Relaxed structures from a DFT study of Zr in place of Hf at the 180° domain wall on (100) in polar orthorhombic (Pca21) Hf0.5Zr0.5O2

They can include metastable forms and reference structures, such as a clean host or a free molecule. Learned potentials proposed many of the starting structures, and made any amorphous part.

The defect with the wall at one place (Hf31O128Zr33), relaxed in r2SCAN+rVV10:
192
Lattice="5.0629 5.039 0 -5.0629 5.039 0 -0.0854 -0.0874 41.9046" pbc="T T T"
Hf -4.966 4.946 0.16
Hf 0.097 4.946 0.16
O -2.836 5.792 0.586
O 2.226 5.791 0.586
O -1.243 3.436 1.255
O -1.243 8.475 1.255
O 1.273 3.604 1.363
O 1.273 8.643 1.364
O -0.485 0.809 1.922
O -0.485 5.848 1.922
Zr -2.432 4.914 2.443
Zr 2.631 4.915 2.443
Hf 0.055 2.578 2.775
Hf 0.055 7.618 2.774
O -3.117 6.664 3.228
O 1.947 6.664 3.228
O -1.184 3.951 3.854
O 3.879 3.951 3.854
O -3.736 3.939 3.992
O 1.326 3.939 3.992
O -0.609 1.576 4.515
O -0.609 6.615 4.515
Zr -2.469 2.566 5.055
Zr -2.47 7.605 5.055
Hf 0.061 4.906 5.395
Hf 0.062 9.945 5.395
O -3.159 5.881 5.879
O 1.904 5.881 5.879
O -1.199 3.537 6.457
O -1.199 8.576 6.457
O 1.317 3.539 6.619
O 1.317 8.578 6.619
O -0.624 0.868 7.138
O -0.624 5.907 7.139
Zr -2.477 4.915 7.681
Zr 2.586 4.915 7.681
Hf 0.05 2.572 8.017
Hf 0.05 7.611 8.017
O -3.172 6.636 8.51
O 1.891 6.636 8.509
O -1.209 3.938 9.078
O 3.854 3.938 9.078
O -3.756 3.942 9.24
O 1.307 3.943 9.24
O -0.631 1.571 9.767
O -0.631 6.61 9.767
Zr -2.489 2.563 10.304
Zr 2.574 2.563 10.304
Hf 0.045 4.905 10.641
Hf 0.045 9.944 10.641
O -3.173 5.875 11.131
O 1.89 5.875 11.131
O -1.216 3.54 11.701
O -1.217 8.579 11.701
O 1.298 3.53 11.853
O 1.298 8.568 11.853
O -0.623 0.856 12.409
O -0.623 5.895 12.409
Zr -2.495 4.909 12.926
Zr 2.568 4.909 12.926
Hf 0.041 2.573 13.263
Hf 0.042 7.612 13.263
O -3.15 6.664 13.732
O 1.913 6.664 13.732
O -1.233 3.917 14.329
O 3.83 3.917 14.329
O -3.782 3.966 14.444
O 1.281 3.966 14.444
O -0.539 1.615 15.084
O -0.539 6.654 15.085
Zr -2.513 2.556 15.539
Zr 2.55 2.556 15.539
Hf 0.061 4.886 15.866
Hf 0.061 9.925 15.866
O -2.893 5.738 16.246
O 2.17 5.738 16.245
O 1.185 3.331 17.01
O -1.331 3.663 17
O 1.186 8.37 17.01
O -1.331 8.701 17
O 0.165 0.728 17.731
O 0.166 5.767 17.73
Zr -2.727 4.905 18.151
Zr 2.336 4.905 18.151
Hf -0.17 2.569 18.475
Hf -0.17 7.608 18.475
O -2.139 6.703 18.879
O 2.923 6.703 18.88
O -3.966 3.981 19.566
O 1.097 3.981 19.566
O -1.421 3.931 19.684
O 3.642 3.931 19.684
O 0.464 1.617 20.24
O 0.464 6.656 20.24
Zr 2.352 2.58 20.754
Zr 2.352 7.619 20.754
Hf -0.17 4.916 21.088
Hf 4.893 4.916 21.088
O -2.03 5.882 21.555
O 3.033 5.881 21.555
O 1.089 3.546 22.159
O 1.088 8.585 22.158
O -1.428 3.552 22.313
O -1.428 8.59 22.313
O 0.506 0.874 22.835
O 0.506 5.913 22.836
Zr -2.701 4.925 23.375
Zr 2.363 4.925 23.375
Hf -0.163 2.582 23.71
Hf -0.164 7.621 23.711
O -2.005 6.646 24.201
O 3.058 6.646 24.199
O -3.97 3.95 24.768
O 1.093 3.951 24.772
O -1.423 3.95 24.939
O 3.639 3.95 24.938
O 0.521 1.582 25.453
O 0.52 6.62 25.457
Zr -2.692 2.574 25.999
Zr 2.372 2.574 26.001
Hf -0.157 4.913 26.332
Hf 4.902 4.921 26.332
O -1.988 5.901 26.836
O 3.067 5.899 26.833
O 1.097 3.546 27.394
O 1.103 8.599 27.384
O -1.417 3.551 27.565
O -1.423 8.597 27.559
O 0.525 0.88 28.079
O 0.532 5.908 28.079
Zr -2.69 4.924 28.626
Zr 2.378 4.922 28.63
Hf -0.156 2.581 28.961
Zr -0.151 7.612 28.958
O -2.007 6.642 29.465
O 3.068 6.644 29.459
O 1.1 3.946 30.019
O -3.959 3.953 30.027
O -1.415 3.95 30.192
O 3.642 3.953 30.2
O 0.523 1.58 30.71
O 0.537 6.611 30.714
Zr -2.68 2.572 31.257
Zr 2.375 2.571 31.257
Hf -0.152 4.913 31.591
Hf 4.911 4.916 31.589
O -1.987 5.892 32.088
O 3.076 5.894 32.091
O 1.104 3.551 32.648
O 1.105 8.588 32.648
O -1.41 3.545 32.818
O -1.411 8.585 32.819
O 0.535 0.879 33.337
O 0.532 5.916 33.338
Zr -2.679 4.923 33.881
Zr 2.384 4.923 33.881
Hf -0.148 2.578 34.217
Hf -0.148 7.618 34.215
O -1.987 6.644 34.712
O 3.077 6.644 34.713
O -3.953 3.943 35.274
O 1.111 3.942 35.274
O -1.405 3.953 35.437
O 3.658 3.953 35.437
O 0.532 1.578 35.97
O 0.532 6.618 35.97
Zr -2.676 2.573 36.502
Zr 2.387 2.573 36.502
Hf -0.142 4.912 36.843
Hf 4.921 4.912 36.843
O -1.99 5.881 37.334
O 3.072 5.881 37.334
O 1.117 3.552 37.903
O 1.117 8.591 37.904
O -1.404 3.527 38.036
O -1.404 8.567 38.036
O 0.496 0.848 38.625
O 0.496 5.887 38.625
Zr -2.65 4.912 39.12
Zr 2.413 4.912 39.12
Hf -0.169 2.58 39.457
Hf -0.169 7.619 39.457
O -2.123 6.714 39.919
O 2.94 6.714 39.919
O -3.869 3.861 40.534
O 1.194 3.861 40.534
O -1.325 4.072 40.636
O 3.737 4.073 40.636
O 0.176 1.668 41.272
O 0.175 6.707 41.272
Zr -2.66 2.53 41.738
Zr 2.403 2.53 41.738

The defect with the wall at one place (Hf31O128Zr33), relaxed in r2SCAN+rVV10:
192
Lattice="5.0629 5.039 0 -5.0629 5.039 0 -0.0854 -0.0874 41.9046" pbc="T T T"
Hf -4.952 4.935 0.154
Hf 0.111 4.935 0.154
O -2.822 5.784 0.58
O 2.24 5.784 0.58
O -1.225 3.43 1.248
O -1.225 8.469 1.248
O 1.292 3.595 1.358
O 1.292 8.634 1.358
O -0.469 0.802 1.916
O -0.469 5.841 1.917
Zr -2.414 4.907 2.436
Zr 2.649 4.908 2.436
Hf 0.074 2.571 2.768
Hf 0.074 7.61 2.768
O -3.097 6.657 3.223
O 1.966 6.657 3.223
O -1.163 3.945 3.847
O 3.9 3.945 3.847
O -3.715 3.933 3.987
O 1.348 3.933 3.987
O -0.589 1.57 4.508
O -0.589 6.609 4.508
Zr -2.447 2.562 5.05
Zr -2.446 7.601 5.05
Hf 0.085 4.901 5.389
Hf 0.085 9.94 5.388
O -3.137 5.878 5.875
O 1.926 5.878 5.874
O -1.174 8.572 6.449
O -1.174 3.534 6.45
O 1.343 3.537 6.616
O 1.342 8.575 6.616
O -0.601 0.866 7.13
O -0.601 5.904 7.131
Zr -2.451 4.912 7.676
Zr 2.613 4.912 7.676
Hf 0.076 2.568 8.01
Hf 0.077 7.607 8.011
O -3.15 6.63 8.507
O 1.914 6.629 8.508
O -1.179 3.936 9.07
O 3.885 3.936 9.067
O -3.725 3.937 9.241
O 1.337 3.937 9.242
O -0.611 1.567 9.753
O -0.61 6.605 9.757
Zr -2.458 2.562 10.303
Zr -2.458 7.6 10.301
Hf 0.072 4.901 10.634
Hf 0.075 9.948 10.634
O -3.155 5.888 11.137
O 1.9 5.89 11.141
O -1.184 3.535 11.694
O -1.189 8.589 11.685
O 1.332 3.54 11.868
O 1.337 8.586 11.864
O -0.612 0.87 12.381
O -0.62 5.898 12.381
Zr -2.464 4.912 12.933
Zr 2.603 4.914 12.928
Hf 0.07 2.57 13.264
Zr 0.065 7.603 13.259
O -3.154 6.634 13.763
O 1.92 6.631 13.77
O -1.185 3.935 14.321
O 3.873 3.943 14.328
O -3.728 3.943 14.503
O 1.329 3.94 14.496
O -0.61 1.57 15.011
O -0.624 6.601 15.016
Zr -2.461 2.563 15.559
Zr -2.467 7.603 15.56
Hf -4.996 4.908 15.892
Hf 0.066 4.906 15.893
O -3.164 5.888 16.395
O 1.899 5.886 16.392
O -1.19 3.543 16.95
O -1.19 8.58 16.95
O 1.326 3.54 17.123
O 1.326 8.579 17.124
O -0.624 0.873 17.635
O -0.621 5.91 17.638
Zr -2.469 4.917 18.184
Zr 2.594 4.917 18.184
Hf 0.061 2.571 18.517
Hf 0.061 7.61 18.516
O -3.167 6.634 19.017
O 1.896 6.634 19.017
O -1.195 3.937 19.575
O 3.868 3.938 19.575
O -3.742 3.942 19.747
O 1.321 3.942 19.747
O -0.625 1.569 20.262
O -0.626 6.608 20.262
Zr -2.474 2.565 20.808
Zr -2.473 7.604 20.808
Hf -5.006 4.909 21.142
Hf 0.057 4.909 21.142
O -3.168 5.884 21.639
O 1.895 5.884 21.639
O -1.2 3.544 22.2
O -1.2 8.583 22.2
O 1.316 3.538 22.367
O 1.316 8.577 22.367
O -0.623 0.872 22.892
O -0.623 5.911 22.892
Zr -2.478 4.917 23.43
Zr 2.584 4.917 23.43
Hf 0.056 2.575 23.767
Hf 0.056 7.614 23.767
O -3.162 6.645 24.258
O 1.901 6.645 24.258
O -1.204 3.94 24.825
O 3.859 3.94 24.825
O -3.752 3.95 24.979
O 1.311 3.951 24.979
O -0.61 1.585 25.535
O -0.61 6.624 25.535
Zr -2.48 2.572 26.052
Zr 2.583 2.572 26.052
Hf -5.006 4.907 26.389
Hf 0.057 4.907 26.389
O -3.133 5.856 26.858
O 1.93 5.856 26.858
O -1.216 3.564 27.454
O -1.216 8.603 27.454
O 1.298 3.515 27.57
O 1.298 8.554 27.57
O -0.52 0.826 28.211
O -0.52 5.865 28.211
Zr -2.494 4.925 28.665
Zr 2.569 4.925 28.665
Hf 0.08 2.594 28.993
Hf 0.081 7.633 28.993
O -2.873 6.782 29.371
O 2.19 6.782 29.372
O -1.31 3.819 30.125
O 3.753 3.819 30.125
O -3.856 4.149 30.137
O 1.207 4.149 30.137
O 0.186 1.714 30.858
O 0.187 6.753 30.858
Zr -2.704 2.576 31.278
Zr 2.358 2.576 31.278
Hf -0.147 4.912 31.602
Hf 4.916 4.912 31.602
O -2.118 5.816 32.005
O 2.945 5.816 32.005
O 1.122 3.5 32.694
O 1.122 8.539 32.694
O -1.395 3.548 32.808
O -1.395 8.587 32.808
O 0.485 0.824 33.37
O 0.485 5.863 33.37
Zr -2.684 4.901 33.88
Zr 2.379 4.9 33.88
Hf -0.145 2.566 34.216
Hf -0.145 7.605 34.216
O -2.009 6.643 34.679
O 3.054 6.643 34.679
O -3.946 3.935 35.288
O 1.117 3.935 35.288
O -1.399 3.936 35.43
O 3.664 3.936 35.43
O 0.523 1.574 35.975
O 0.523 6.613 35.975
Zr -2.672 2.559 36.497
Zr 2.391 2.559 36.497
Hf -0.134 4.896 36.84
Hf -0.134 9.935 36.84
O -1.991 5.863 37.319
O 3.072 5.863 37.319
O 1.127 3.535 37.905
O 1.128 8.574 37.905
O -1.395 3.513 38.03
O -1.395 8.552 38.03
O 0.5 0.83 38.623
O 0.5 5.869 38.623
Zr -2.64 4.898 39.115
Zr 2.422 4.898 39.115
Hf -0.157 2.567 39.452
Hf -0.157 7.606 39.452
O -2.116 6.703 39.909
O 2.947 6.703 39.91
O -3.856 3.849 40.532
O 1.207 3.849 40.532
O -1.313 4.061 40.629
O 3.75 4.061 40.629
O 0.178 1.657 41.267
O 0.178 6.696 41.267
Zr -2.642 2.521 41.732
Zr 2.421 2.521 41.732

The defect with the wall at one place (Hf31O128Zr33), relaxed in r2SCAN+rVV10:
192
Lattice="5.0629 5.039 0 -5.0629 5.039 0 -0.0854 -0.0874 41.9046" pbc="T T T"
Hf -4.965 4.944 0.159
Hf 0.098 4.944 0.159
O -2.836 5.79 0.584
O 2.227 5.79 0.584
O -1.242 3.436 1.253
O -1.241 8.475 1.253
O 1.274 3.603 1.362
O 1.275 8.641 1.362
O -0.485 0.808 1.921
O -0.485 5.847 1.921
Zr -2.431 4.913 2.441
Zr 2.632 4.914 2.441
Hf 0.056 2.578 2.773
Hf 0.056 7.617 2.773
O -3.116 6.663 3.226
O 1.947 6.663 3.226
O -1.183 3.951 3.853
O 3.88 3.95 3.853
O -3.735 3.938 3.991
O 1.327 3.939 3.991
O -0.608 1.575 4.513
O -0.608 6.614 4.513
Zr -2.468 2.565 5.054
Zr -2.468 7.604 5.054
Hf 0.062 4.905 5.394
Hf 0.063 9.944 5.394
O -3.158 5.88 5.878
O 1.905 5.88 5.878
O -1.198 3.536 6.456
O -1.198 8.575 6.456
O 1.318 3.538 6.618
O 1.318 8.577 6.618
O -0.622 0.867 7.137
O -0.622 5.906 7.137
Zr -2.476 4.914 7.68
Zr 2.587 4.914 7.68
Hf 0.051 2.571 8.016
Hf 0.051 7.611 8.016
O -3.17 6.635 8.508
O 1.893 6.636 8.508
O -1.207 3.937 9.077
O 3.856 3.937 9.077
O -3.755 3.942 9.239
O 1.308 3.942 9.239
O -0.629 1.571 9.766
O -0.629 6.61 9.766
Zr -2.487 2.562 10.304
Zr 2.576 2.562 10.303
Hf 0.046 4.904 10.64
Hf 0.046 9.943 10.64
O -3.171 5.874 11.13
O 1.891 5.874 11.13
O -1.215 3.539 11.7
O -1.215 8.578 11.7
O 1.299 3.529 11.853
O 1.299 8.568 11.852
O -0.622 0.855 12.409
O -0.621 5.894 12.409
Zr -2.493 4.909 12.926
Zr 2.57 4.909 12.926
Hf 0.043 2.573 13.262
Hf 0.043 7.612 13.262
O -3.147 6.663 13.732
O 1.915 6.663 13.732
O -1.231 3.916 14.329
O 3.831 3.916 14.329
O -3.78 3.966 14.443
O 1.283 3.966 14.444
O -0.537 1.615 15.084
O -0.537 6.654 15.085
Zr -2.511 2.555 15.539
Zr 2.552 2.555 15.539
Hf 0.064 4.886 15.866
Hf 0.062 9.924 15.866
O -2.892 5.738 16.246
O 2.173 5.737 16.245
O 1.187 3.33 17.011
O -1.329 3.663 17
O 1.187 8.369 17.01
O -1.329 8.7 17.001
O 0.167 0.728 17.731
O 0.17 5.766 17.732
Zr -2.727 4.904 18.152
Zr 2.338 4.904 18.152
Hf -0.168 2.568 18.475
Hf -0.168 7.607 18.477
O -2.137 6.701 18.882
O 2.926 6.702 18.88
O -3.965 3.98 19.565
O 1.099 3.98 19.567
O -1.419 3.931 19.685
O 3.643 3.931 19.684
O 0.466 1.617 20.241
O 0.465 6.655 20.244
Zr 2.354 2.58 20.756
Zr 2.355 7.618 20.754
Hf -0.167 4.911 21.089
Hf 4.893 4.918 21.089
O -2.023 5.886 21.563
O 3.033 5.884 21.559
O 1.091 3.54 22.162
O 1.096 8.593 22.154
O -1.425 3.551 22.316
O -1.43 8.597 22.311
O 0.503 0.871 22.841
O 0.51 5.9 22.84
Zr -2.701 4.923 23.378
Zr 2.366 4.921 23.382
Hf -0.164 2.581 23.716
Zr -0.159 7.616 23.712
O -2.022 6.645 24.211
O 3.05 6.649 24.203
O 1.092 3.949 24.777
O -3.966 3.957 24.785
O -1.423 3.949 24.944
O 3.634 3.953 24.951
O 0.51 1.584 25.465
O 0.525 6.615 25.47
Zr -2.69 2.573 26.009
Zr 2.367 2.572 26.008
Hf -0.16 4.914 26.343
Hf 4.903 4.917 26.343
O -1.996 5.893 26.839
O 3.068 5.895 26.842
O 1.097 3.55 27.401
O 1.098 8.587 27.401
O -1.418 3.548 27.573
O -1.419 8.587 27.573
O 0.53 0.88 28.085
O 0.526 5.916 28.088
Zr -2.687 4.923 28.633
Zr 2.375 4.924 28.634
Hf -0.154 2.578 28.967
Hf -0.154 7.617 28.966
O -1.989 6.64 29.466
O 3.075 6.64 29.466
O -3.96 3.944 30.024
O 1.103 3.943 30.025
O -1.413 3.947 30.197
O 3.649 3.947 30.197
O 0.534 1.574 30.71
O 0.534 6.614 30.71
Zr -2.682 2.57 31.258
Zr 2.381 2.57 31.257
Hf -0.149 4.915 31.591
Hf 4.914 4.914 31.591
O -1.985 5.89 32.09
O 3.078 5.89 32.09
O 1.107 3.549 32.649
O 1.108 8.587 32.649
O -1.408 3.544 32.819
O -1.408 8.582 32.819
O 0.536 0.877 33.337
O 0.536 5.916 33.337
Zr -2.676 4.921 33.881
Zr 2.387 4.921 33.881
Hf -0.146 2.578 34.216
Hf -0.146 7.617 34.216
O -1.984 6.642 34.712
O 3.079 6.642 34.712
O -3.95 3.942 35.274
O 1.113 3.942 35.274
O -1.403 3.951 35.437
O 3.66 3.951 35.437
O 0.534 1.577 35.97
O 0.533 6.616 35.97
Zr -2.674 2.571 36.502
Zr 2.389 2.571 36.502
Hf -0.14 4.91 36.842
Hf 4.923 4.91 36.842
O -1.989 5.879 37.333
O 3.074 5.879 37.333
O 1.119 3.55 37.903
O 1.119 8.589 37.903
O -1.403 3.526 38.035
O -1.403 8.565 38.035
O 0.497 0.846 38.625
O 0.497 5.885 38.625
Zr -2.649 4.91 39.12
Zr 2.414 4.91 39.119
Hf -0.168 2.578 39.456
Hf -0.167 7.617 39.456
O -2.123 6.713 39.917
O 2.94 6.713 39.917
O -3.868 3.86 40.533
O 1.195 3.859 40.533
O -1.324 4.071 40.634
O 3.738 4.071 40.634
O 0.172 1.666 41.271
O 0.173 6.705 41.271
Zr -2.658 2.529 41.736
Zr 2.405 2.529 41.737

The defect with the wall at one place (Hf31O128Zr33), relaxed in r2SCAN+rVV10:
192
Lattice="5.0629 5.039 0 -5.0629 5.039 0 -0.0854 -0.0874 41.9046" pbc="T T T"
Hf -4.964 4.944 0.158
Hf 0.099 4.944 0.158
O -2.834 5.792 0.583
O 2.229 5.792 0.583
O -1.239 3.438 1.252
O -1.239 8.477 1.252
O 1.277 3.604 1.361
O 1.277 8.643 1.361
O -0.482 0.811 1.92
O -0.482 5.85 1.92
Zr -2.429 4.917 2.44
Zr 2.634 4.917 2.44
Hf 0.059 2.58 2.773
Hf 0.059 7.62 2.773
O -3.113 6.666 3.227
O 1.95 6.667 3.227
O -1.18 3.955 3.852
O 3.883 3.955 3.852
O -3.732 3.942 3.991
O 1.33 3.942 3.991
O -0.606 1.579 4.513
O -0.606 6.619 4.513
Zr -2.465 2.571 5.054
Zr -2.465 7.61 5.054
Hf 0.066 4.91 5.394
Hf 0.066 9.949 5.394
O -3.155 5.887 5.879
O 1.907 5.887 5.879
O -1.194 3.542 6.456
O -1.194 8.581 6.456
O 1.322 3.545 6.621
O 1.322 8.584 6.621
O -0.62 0.874 7.136
O -0.62 5.913 7.136
Zr -2.472 4.922 7.682
Zr 2.591 4.922 7.682
Hf 0.055 2.578 8.017
Hf 0.055 7.617 8.017
O -3.169 6.641 8.512
O 1.894 6.641 8.512
O -1.203 3.945 9.077
O 3.86 3.945 9.077
O -3.75 3.947 9.246
O 1.313 3.947 9.245
O -0.631 1.577 9.762
O -0.631 6.616 9.762
Zr -2.482 2.571 10.307
Zr 2.581 2.571 10.307
Hf 0.048 4.914 10.642
Hf 0.048 9.953 10.642
O -3.177 5.89 11.138
O 1.886 5.89 11.138
O -1.211 3.549 11.701
O -1.211 8.588 11.701
O 1.304 3.544 11.867
O 1.304 8.583 11.867
O -0.634 0.876 12.393
O -0.634 5.915 12.393
Zr -2.491 4.923 12.931
Zr 2.572 4.923 12.931
Hf 0.043 2.581 13.267
Hf 0.043 7.62 13.267
O -3.175 6.65 13.758
O 1.888 6.65 13.758
O -1.218 3.946 14.327
O 3.845 3.946 14.327
O -3.767 3.956 14.48
O 1.296 3.956 14.48
O -0.625 1.591 15.036
O -0.624 6.63 15.036
Zr -2.495 2.577 15.553
Zr 2.567 2.577 15.553
Hf 0.041 4.913 15.89
Hf 0.041 9.951 15.889
O -3.15 5.862 16.359
O 1.913 5.861 16.359
O -1.233 3.57 16.955
O -1.233 8.608 16.956
O 1.281 3.52 17.07
O 1.281 8.559 17.07
O -0.539 0.832 17.711
O -0.539 5.871 17.712
Zr -2.514 4.931 18.165
Zr 2.551 4.931 18.165
Hf 0.062 2.6 18.492
Hf 0.063 7.639 18.495
O -2.895 6.787 18.873
O 2.171 6.788 18.871
O -1.33 3.825 19.626
O 3.732 3.823 19.627
O -3.878 4.157 19.635
O 1.187 4.155 19.637
O 0.164 1.722 20.358
O 0.17 6.758 20.361
Zr 2.336 2.583 20.779
Zr 2.339 7.622 20.777
Hf -0.168 4.914 21.101
Hf 4.892 4.92 21.102
O -2.135 5.827 21.511
O 2.922 5.826 21.508
O 1.099 3.502 22.195
O 1.104 8.554 22.186
O -1.418 3.556 22.312
O -1.424 8.602 22.306
O 0.46 0.829 22.87
O 0.466 5.856 22.871
Zr -2.711 4.906 23.382
Zr 2.355 4.904 23.385
Hf -0.17 2.57 23.719
Zr -0.164 7.605 23.715
O -2.046 6.644 24.19
O 3.026 6.648 24.183
O -3.97 3.949 24.797
O 1.088 3.94 24.789
O -1.427 3.936 24.943
O 3.63 3.941 24.949
O 0.495 1.578 25.471
O 0.511 6.609 25.476
Zr 2.36 2.562 26.008
Zr 2.366 7.602 26.008
Hf -0.164 4.902 26.344
Hf 4.899 4.904 26.344
O -2.006 5.879 26.831
O 3.057 5.881 26.834
O 1.094 3.537 27.405
O 1.095 8.574 27.405
O -1.422 3.537 27.571
O -1.423 8.576 27.571
O 0.522 0.867 28.087
O 0.518 5.903 28.09
Zr -2.691 4.913 28.632
Zr 2.371 4.914 28.632
Hf -0.157 2.569 28.966
Hf -0.157 7.608 28.965
O -1.995 6.632 29.462
O 3.069 6.632 29.463
O -3.963 3.936 30.025
O 1.1 3.935 30.025
O -1.416 3.938 30.195
O 3.647 3.938 30.195
O 0.53 1.567 30.709
O 0.53 6.607 30.709
Zr -2.685 2.563 31.256
Zr 2.378 2.563 31.256
Hf -0.151 4.907 31.589
Hf 4.912 4.906 31.589
O -1.987 5.883 32.087
O 3.076 5.883 32.087
O 1.106 3.542 32.648
O 1.106 8.581 32.648
O -1.41 3.537 32.817
O -1.41 8.576 32.817
O 0.534 0.871 33.335
O 0.534 5.91 33.335
Zr -2.677 4.915 33.879
Zr 2.385 4.915 33.879
Hf -0.147 2.572 34.214
Hf -0.147 7.611 34.214
O -1.986 6.638 34.71
O 3.077 6.638 34.71
O -3.951 3.937 35.273
O 1.112 3.937 35.273
O -1.404 3.947 35.435
O 3.659 3.946 35.435
O 0.533 1.573 35.968
O 0.533 6.612 35.968
Zr -2.675 2.567 36.5
Zr 2.388 2.568 36.5
Hf -0.14 4.907 36.84
Hf 4.923 4.906 36.84
O -1.989 5.876 37.331
O 3.073 5.876 37.331
O 1.119 3.548 37.902
O 1.119 8.587 37.902
O -1.403 3.523 38.034
O -1.403 8.562 38.034
O 0.497 0.844 38.623
O 0.497 5.883 38.623
Zr -2.649 4.909 39.118
Zr 2.414 4.909 39.118
Hf -0.167 2.577 39.454
Hf -0.167 7.616 39.454
O -2.123 6.712 39.915
O 2.94 6.712 39.915
O -3.867 3.859 40.532
O 1.196 3.859 40.532
O -1.323 4.071 40.633
O 3.74 4.071 40.633
O 0.172 1.666 41.27
O 0.171 6.705 41.27
Zr -2.655 2.53 41.735
Zr 2.407 2.53 41.735

The defect with the wall at one place (Hf31O128Zr33), relaxed in r2SCAN+rVV10:
192
Lattice="5.0629 5.039 0 -5.0629 5.039 0 -0.0854 -0.0874 41.9046" pbc="T T T"
Hf -4.963 4.944 0.159
Hf 0.1 4.945 0.159
O -2.833 5.791 0.584
O 2.229 5.791 0.584
O -1.238 3.437 1.253
O -1.238 8.476 1.253
O 1.278 3.603 1.362
O 1.278 8.642 1.362
O -0.482 0.809 1.921
O -0.482 5.848 1.921
Zr -2.427 4.914 2.441
Zr 2.635 4.914 2.441
Hf 0.06 2.578 2.773
Hf 0.06 7.617 2.773
O -3.112 6.663 3.227
O 1.951 6.663 3.227
O -1.178 3.951 3.853
O 3.885 3.951 3.853
O -3.73 3.939 3.992
O 1.332 3.939 3.992
O -0.604 1.575 4.513
O -0.604 6.614 4.513
Zr -2.463 2.566 5.054
Zr -2.463 7.605 5.055
Hf 0.068 4.906 5.394
Hf 0.068 9.945 5.394
O -3.153 5.882 5.879
O 1.91 5.882 5.879
O -1.191 3.537 6.456
O -1.191 8.576 6.456
O 1.325 3.54 6.621
O 1.325 8.579 6.621
O -0.618 0.869 7.135
O -0.618 5.907 7.136
Zr -2.469 4.915 7.681
Zr 2.594 4.915 7.681
Hf 0.058 2.571 8.016
Hf 0.058 7.61 8.016
O -3.168 6.633 8.512
O 1.895 6.633 8.512
O -1.199 3.938 9.076
O 3.864 3.938 9.076
O -3.746 3.939 9.246
O 1.317 3.939 9.246
O -0.629 1.568 9.759
O -0.63 6.607 9.759
Zr -2.478 2.562 10.307
Zr -2.478 7.601 10.307
Hf 0.051 4.906 10.64
Hf 0.051 9.945 10.64
O -3.177 5.883 11.139
O 1.886 5.883 11.139
O -1.206 3.54 11.699
O -1.207 8.579 11.699
O 1.309 3.537 11.87
O 1.309 8.576 11.87
O -0.637 0.87 12.385
O -0.637 5.908 12.385
Zr -2.486 4.913 12.931
Zr 2.577 4.913 12.931
Hf 0.044 2.57 13.265
Hf 0.044 7.609 13.265
O -3.181 6.633 13.762
O 1.881 6.633 13.762
O -1.214 3.934 14.324
O 3.849 3.934 14.324
O -3.761 3.94 14.491
O 1.301 3.94 14.491
O -0.638 1.568 15.016
O -0.638 6.607 15.016
Zr -2.493 2.561 15.554
Zr 2.57 2.561 15.554
Hf 0.04 4.903 15.891
Hf 0.04 9.942 15.89
O -3.178 5.873 16.382
O 1.885 5.873 16.382
O -1.22 3.539 16.95
O -1.22 8.578 16.949
O 1.294 3.528 17.104
O 1.294 8.567 17.103
O -0.627 0.855 17.658
O -0.627 5.894 17.66
Zr -2.498 4.907 18.176
Zr 2.566 4.907 18.176
Hf 0.04 2.571 18.512
Hf 0.04 7.61 18.513
O -3.153 6.661 18.983
O 1.911 6.661 18.981
O -1.233 3.916 19.578
O 3.829 3.915 19.576
O -3.782 3.964 19.693
O 1.28 3.963 19.694
O -0.544 1.613 20.334
O -0.539 6.654 20.339
Zr -2.514 2.553 20.788
Zr 2.549 2.555 20.79
Hf 0.06 4.882 21.116
Hf 0.063 9.926 21.117
O -2.893 5.74 21.499
O 2.154 5.742 21.5
O -1.337 8.712 22.242
O 1.185 3.328 22.262
O -1.331 3.657 22.25
O 1.189 8.377 22.255
O 0.162 0.725 22.984
O 0.158 5.75 22.991
Zr -2.725 4.901 23.404
Zr 2.337 4.9 23.406
Hf -0.17 2.566 23.73
Zr -0.162 7.6 23.727
O -2.158 6.7 24.138
O 2.914 6.704 24.131
O -3.958 3.989 24.83
O 1.098 3.979 24.821
O -1.418 3.929 24.938
O 3.639 3.934 24.944
O 0.453 1.62 25.5
O 0.469 6.652 25.506
Zr 2.35 2.577 26.011
Zr 2.357 7.618 26.013
Hf -0.168 4.911 26.347
Hf 4.894 4.914 26.347
O -2.029 5.879 26.812
O 3.033 5.88 26.815
O 1.091 3.543 27.418
O 1.091 8.581 27.419
O -1.425 3.549 27.57
O -1.426 8.588 27.57
O 0.508 0.871 28.094
O 0.505 5.907 28.097
Zr -2.697 4.922 28.633
Zr 2.365 4.923 28.633
Hf -0.16 2.58 28.969
Hf -0.16 7.619 28.968
O -2.004 6.645 29.457
O 3.06 6.644 29.457
O -3.965 3.948 30.03
O 1.098 3.947 30.031
O -1.419 3.948 30.195
O 3.644 3.948 30.195
O 0.523 1.578 30.713
O 0.523 6.618 30.713
Zr -2.688 2.571 31.257
Zr 2.376 2.571 31.257
Hf -0.153 4.915 31.591
Hf 4.91 4.914 31.591
O -1.992 5.889 32.087
O 3.071 5.889 32.087
O 1.104 3.548 32.651
O 1.104 8.587 32.651
O -1.411 3.544 32.818
O -1.411 8.583 32.818
O 0.531 0.876 33.338
O 0.531 5.915 33.338
Zr -2.679 4.921 33.881
Zr 2.384 4.921 33.881
Hf -0.149 2.578 34.216
Hf -0.148 7.617 34.216
O -1.987 6.643 34.711
O 3.075 6.643 34.711
O -3.952 3.942 35.275
O 1.111 3.942 35.275
O -1.405 3.951 35.436
O 3.658 3.951 35.436
O 0.531 1.578 35.97
O 0.531 6.617 35.97
Zr -2.675 2.571 36.502
Zr 2.388 2.571 36.502
Hf -0.141 4.91 36.842
Hf 4.922 4.91 36.842
O -1.99 5.879 37.332
O 3.073 5.879 37.332
O 1.119 3.55 37.903
O 1.119 8.589 37.903
O -1.403 3.526 38.035
O -1.403 8.565 38.035
O 0.497 0.846 38.624
O 0.497 5.885 38.624
Zr -2.648 4.91 39.119
Zr 2.414 4.91 39.119
Hf -0.167 2.579 39.456
Hf -0.166 7.618 39.456
O -2.122 6.714 39.916
O 2.941 6.714 39.917
O -3.866 3.86 40.534
O 1.196 3.86 40.534
O -1.323 4.072 40.634
O 3.74 4.072 40.634
O 0.173 1.667 41.27
O 0.173 6.706 41.27
Zr -2.655 2.53 41.737
Zr 2.408 2.53 41.737
